Relaxed structures: TiSi2

In TiSi2, one Si atom in 18 was replaced by Cr, Ag or Pb. All runs used one cell of 27 atoms, in which the atoms and the lattice relaxed.

Cr substituting for Si in TiSi2 (P3212), 1 in 18, relaxed in r2SCAN:
27
Lattice="-2.3444 -4.065 6.5709 4.7188 0 6.5816 -2.3444 4.065 6.5709" pbc="T T T"
Si -1.152 -0.727 4.374
Si 1.134 0.645 4.393
Ti -1.192 1.999 4.395
Cr -2.344 -2.48 6.571
Si -0.008 -1.345 6.585
Ti -2.344 0.017 6.571
Ti 2.352 0.001 6.573
Si 0.03 1.306 6.576
Si -2.344 2.84 6.571
Si 3.606 0.66 8.728
Ti -1.158 -2.054 8.783
Si 1.163 -0.658 8.765
Si -1.098 0.645 8.775
Ti 1.18 2.03 8.788
Si -1.203 3.408 8.751
Ti 1.188 -2.054 10.941
Si 1.128 0.645 10.948
Ti -1.15 2.03 10.936
Si -1.133 -0.658 10.958
Si -3.576 0.66 10.995
Si 1.233 3.408 10.972
Si 0.038 -1.345 13.138
Si 0 1.306 13.147
Ti -2.322 0.001 13.151
Si 1.182 -0.727 15.349
Si -1.104 0.645 15.33
Ti 1.222 1.999 15.328

Cr substituting for Si in TiSi2 (P3212), 1 in 18, relaxed in PBEsol:
27
Lattice="-2.3307 -4.0455 6.549 4.6954 0 6.5612 -2.3307 4.0455 6.549" pbc="T T T"
Si -1.147 -0.714 4.352
Si 1.136 0.648 4.379
Ti -1.185 1.989 4.378
Cr -2.331 -2.485 6.549
Ti -2.331 0.013 6.549
Si -2.331 2.815 6.549
Si -0.004 -1.342 6.562
Ti 2.347 0.007 6.552
Si 0.027 1.314 6.556
Ti -1.152 -2.046 8.748
Si 1.169 -0.662 8.736
Si -1.098 0.644 8.746
Si 3.58 0.661 8.7
Si -1.177 3.38 8.728
Ti 1.18 2.018 8.758
Ti 1.186 -2.046 10.911
Si -1.135 -0.662 10.923
Si 1.132 0.644 10.913
Ti -1.146 2.018 10.901
Si 1.211 3.38 10.932
Si -3.546 0.661 10.959
Si 0.038 -1.342 13.097
Ti -2.313 0.007 13.107
Si 0.007 1.314 13.103
Si 1.181 -0.714 15.307
Si -1.102 0.648 15.28
Ti 1.219 1.989 15.281

Cr substituting for Si in TiSi2 (P3212), 1 in 18, relaxed in HSE06:
27
Lattice="-2.3376 -4.0592 6.5471 4.72 0 6.5632 -2.3376 4.0592 6.5471" pbc="T T T"
Si -1.156 -0.734 4.356
Si 1.135 0.639 4.375
Ti -1.192 1.99 4.382
Cr -2.338 -2.397 6.547
Ti -2.338 0.023 6.547
Ti 2.335 -0.013 6.547
Si -2.338 2.862 6.547
Si -0.006 -1.356 6.555
Si 0.034 1.305 6.555
Si 1.169 -0.662 8.737
Si -1.097 0.643 8.746
Si 3.606 0.664 8.681
Si -1.2 3.401 8.722
Ti -1.154 -2.057 8.751
Ti 1.175 2.025 8.764
Ti 1.199 -2.057 10.907
Si -1.125 -0.662 10.92
Si 1.141 0.643 10.911
Ti -1.13 2.025 10.893
Si 1.245 3.401 10.936
Si -3.561 0.664 10.976
Si 0.051 -1.356 13.103
Ti -2.29 -0.013 13.111
Si 0.01 1.305 13.102
Si 1.201 -0.734 15.302
Si -1.091 0.639 15.282
Ti 1.237 1.99 15.275

Ag substituting for Si in TiSi2 (P3212), 1 in 18, relaxed in r2SCAN:
27
Lattice="-2.375 -4.1055 6.6108 4.7247 0 6.6016 -2.375 4.1055 6.6108" pbc="T T T"
Si -1.168 -0.676 4.413
Si 1.126 0.662 4.429
Ti -1.179 2.067 4.428
Ag -2.375 -2.774 6.611
Si -0.03 -1.352 6.609
Ti -2.375 0.015 6.611
Ti 2.326 -0.026 6.616
Si -0.003 1.313 6.611
Si -2.375 2.704 6.611
Si 1.129 -0.642 8.788
Si -1.166 0.668 8.813
Ti 1.147 2.075 8.822
Si -1.246 3.478 8.789
Ti -1.146 -2.035 8.908
Si 3.517 0.654 8.897
Ti 1.121 -2.035 10.915
Si -3.542 0.654 10.926
Si -1.154 -0.642 11.035
Si 1.14 0.668 11.01
Ti -1.172 2.075 11.001
Si 1.221 3.478 11.034
Si 0.004 -1.352 13.214
Ti -2.352 -0.026 13.207
Si -0.022 1.313 13.212
Si 1.143 -0.676 15.41
Si -1.152 0.662 15.394
Ti 1.154 2.067 15.395

Ag substituting for Si in TiSi2 (P3212), 1 in 18, relaxed in PBEsol:
27
Lattice="-2.3602 -4.0836 6.5897 4.7022 0 6.583 -2.3602 4.0836 6.5897" pbc="T T T"
Si -1.167 -0.675 4.396
Si 1.131 0.663 4.416
Ti -1.171 2.057 4.411
Ag -2.36 -2.753 6.59
Si -0.029 -1.357 6.587
Ti -2.36 0.014 6.59
Ti 2.32 -0.024 6.594
Si -0.001 1.316 6.591
Si -2.36 2.696 6.59
Si 1.133 -0.646 8.76
Si -1.167 0.67 8.787
Ti 1.147 2.06 8.793
Si -1.222 3.449 8.77
Ti -1.137 -2.025 8.877
Si 3.505 0.66 8.857
Ti 1.119 -2.025 10.885
Si -3.523 0.66 10.906
Si -1.151 -0.646 11.003
Si 1.148 0.67 10.975
Ti -1.165 2.06 10.97
Si 1.204 3.449 10.993
Si 0.011 -1.357 13.176
Ti -2.339 -0.024 13.168
Si -0.017 1.316 13.171
Si -1.149 0.663 15.347
Si 1.149 -0.675 15.366
Ti 1.153 2.057 15.351

Ag substituting for Si in TiSi2 (P3212), 1 in 18, relaxed in HSE06:
27
Lattice="-2.3773 -4.0986 6.5856 4.7192 0 6.5728 -2.3773 4.0986 6.5856" pbc="T T T"
Si -1.174 -0.679 4.395
Si 1.121 0.664 4.413
Ti -1.178 2.068 4.417
Ag -2.377 -2.778 6.586
Si -0.042 -1.358 6.578
Ti -2.377 0.011 6.586
Ti 2.312 -0.035 6.588
Si -0.006 1.309 6.586
Si -2.377 2.693 6.586
Si 1.127 -0.642 8.75
Si -1.247 3.478 8.749
Si -1.173 0.666 8.778
Ti 1.134 2.078 8.79
Ti -1.141 -2.029 8.88
Si 3.497 0.665 8.861
Ti 1.105 -2.029 10.864
Si -3.532 0.665 10.883
Si -1.162 -0.642 10.994
Si 1.138 0.666 10.965
Ti -1.169 2.078 10.954
Si 1.212 3.478 10.995
Si 0.007 -1.358 13.166
Ti -2.348 -0.035 13.156
Si -0.029 1.309 13.158
Si 1.139 -0.679 15.349
Si -1.156 0.664 15.331
Ti 1.142 2.068 15.327

Pb substituting for Si in TiSi2 (P3212), 1 in 18, relaxed in r2SCAN:
27
Lattice="-2.3779 -4.1351 6.6267 4.7678 0 6.6311 -2.3779 4.1351 6.6267" pbc="T T T"
Si -1.149 -0.689 4.446
Si 1.144 0.651 4.437
Ti -1.183 2.068 4.435
Pb -2.378 -2.75 6.627
Ti 2.347 -0.031 6.64
Ti -2.378 0.077 6.627
Si 0.014 1.336 6.625
Si -2.378 2.687 6.627
Si 0.072 -1.274 6.662
Si 1.159 -0.642 8.838
Si -1.144 0.679 8.831
Ti 1.188 2.077 8.837
Si -1.224 3.468 8.837
Ti -1.116 -2.054 8.935
Si 3.508 0.606 8.973
Ti 1.128 -2.054 10.949
Si -3.496 0.606 10.912
Si -1.147 -0.642 11.046
Ti -1.176 2.077 11.048
Si 1.236 3.468 11.047
Si 1.156 0.679 11.054
Si -0.061 -1.274 13.223
Ti -2.335 -0.031 13.245
Si -0.002 1.336 13.259
Si 1.161 -0.689 15.438
Si -1.132 0.651 15.447
Ti 1.195 2.068 15.45

Pb substituting for Si in TiSi2 (P3212), 1 in 18, relaxed in PBEsol:
27
Lattice="-2.3664 -4.1136 6.6054 4.7446 0 6.6097 -2.3664 4.1136 6.6054" pbc="T T T"
Si -1.151 -0.693 4.433
Si 1.147 0.654 4.424
Ti -1.178 2.059 4.42
Pb -2.366 -2.735 6.605
Si 0.073 -1.28 6.638
Ti 2.336 -0.029 6.62
Ti -2.366 0.074 6.605
Si 0.013 1.339 6.606
Si -2.366 2.672 6.605
Si 1.16 -0.647 8.81
Si -1.149 0.68 8.804
Ti 1.182 2.066 8.809
Si -1.21 3.447 8.809
Ti -1.113 -2.043 8.904
Si 3.492 0.611 8.94
Ti 1.125 -2.043 10.916
Si -3.481 0.611 10.88
Si -1.148 -0.647 11.011
Si 1.161 0.68 11.017
Ti -1.171 2.066 11.012
Si 1.222 3.447 11.012
Si -0.061 -1.28 13.182
Ti -2.324 -0.029 13.2
Si -0.001 1.339 13.215
Si 1.162 -0.693 15.388
Si -1.135 0.654 15.397
Ti 1.19 2.059 15.401

Pb substituting for Si in TiSi2 (P3212), 1 in 18, relaxed in HSE06:
27
Lattice="-2.3729 -4.1241 6.602 4.758 0 6.6065 -2.3729 4.1241 6.602" pbc="T T T"
Si -1.149 -0.692 4.429
Si 1.142 0.652 4.422
Ti -1.181 2.063 4.422
Pb -2.373 -2.74 6.602
Si 0.071 -1.276 6.636
Ti 2.341 -0.032 6.616
Ti -2.373 0.08 6.602
Si 0.014 1.332 6.601
Si -2.373 2.684 6.602
Si 1.159 -0.644 8.805
Si -1.144 0.677 8.797
Ti 1.184 2.073 8.804
Si -1.22 3.459 8.802
Ti -1.109 -2.049 8.905
Si 3.503 0.611 8.936
Ti 1.121 -2.049 10.905
Si -3.491 0.611 10.875
Si -1.147 -0.644 11.006
Si 1.156 0.677 11.013
Ti -1.172 2.073 11.006
Si 1.232 3.459 11.008
Si -0.058 -1.276 13.174
Ti -2.329 -0.032 13.194
Si -0.002 1.332 13.21
Si 1.161 -0.692 15.382
Si -1.13 0.652 15.389
Ti 1.193 2.063 15.389
